Relaxed point defects in Gd2Ge2O7 (C2/m)

Each is one defect in a periodic cell, named by the atoms that it adds and removes. Nearby atoms may have rearranged, and its site needn't be the most stable one. Unless it was free, the lattice is the bulk crystal's, which may come from another functional.

One O vacancy (Gd12Ge12O41), relaxed in HSE06:
65
Lattice="-2.0676 0 9.742 3.1014 9.2874 -14.6131 -10.6383 -4.6437 0.0201" pbc="T T T"
Ge -6.729 4.646 -12.515
O -5.72 4.656 -11.057
O -2.979 6.095 -10.76
O 0.773 7.88 -10.831
Gd -1.436 7.515 -9.811
Gd -8.562 1.783 -9.676
O -0.073 6.061 -8.688
O -7.1 3.206 -8.633
O -4.55 4.647 -8.367
Ge -0.328 4.606 -7.739
Ge -7.382 4.652 -7.688
O -2.001 4.419 -7.215
Ge -3.717 4.61 -6.835
O -6.552 4.631 -6.15
O 0.573 4.616 -6.245
O -0.433 7.846 -5.977
O -7.483 1.423 -5.905
O -4.064 3.175 -5.892
O -3.988 6.057 -5.89
Gd -2.474 1.801 -4.972
Gd 1.029 6.432 -4.92
Gd -2.496 7.484 -4.871
Gd -6.097 2.839 -4.753
O -1.009 6.083 -3.87
O -4.504 1.467 -3.833
O -1.087 3.216 -3.823
O -8.314 3.235 -3.745
O -9.142 0.021 -3.471
O -5.585 4.636 -3.452
Ge -4.853 0.034 -2.888
Ge -1.326 4.674 -2.883
O -6.568 0.229 -2.511
O -3.004 4.86 -2.398
Ge -8.238 0.034 -1.98
Ge -4.686 4.669 -1.962
O -4.021 -0.003 -1.354
O -0.453 4.664 -1.376
O -1.506 1.452 -1.081
O -8.492 -1.418 -1.028
O -8.571 1.438 -0.985
O -4.986 3.228 -1.02
Gd -0.011 2.85 -0.054
Gd -3.542 1.77 0.042
Gd -7.107 2.877 -0.013
Gd -7.132 -2.874 0.094
O -5.583 -1.455 1.035
O -5.667 1.412 1.047
O -2.066 3.204 1.008
O -9.346 -3.242 1.108
O -2.852 -0.017 1.335
O -10.184 -0.027 1.39
Ge -5.955 -0.034 1.984
O -7.634 -0.247 2.423
Ge -1.842 -0.008 2.792
Ge -9.315 -0.039 2.9
O -5.053 0.002 3.472
O -2.321 1.403 3.764
O -9.635 -1.444 3.887
Gd -8.135 -2.836 4.882
Gd -11.665 -1.801 4.949
O -6.647 -1.414 5.912
O -10.171 -3.188 5.993
O -4.085 0.009 6.172
O -1.55 0.092 7.308
Ge -3.255 0.016 7.71
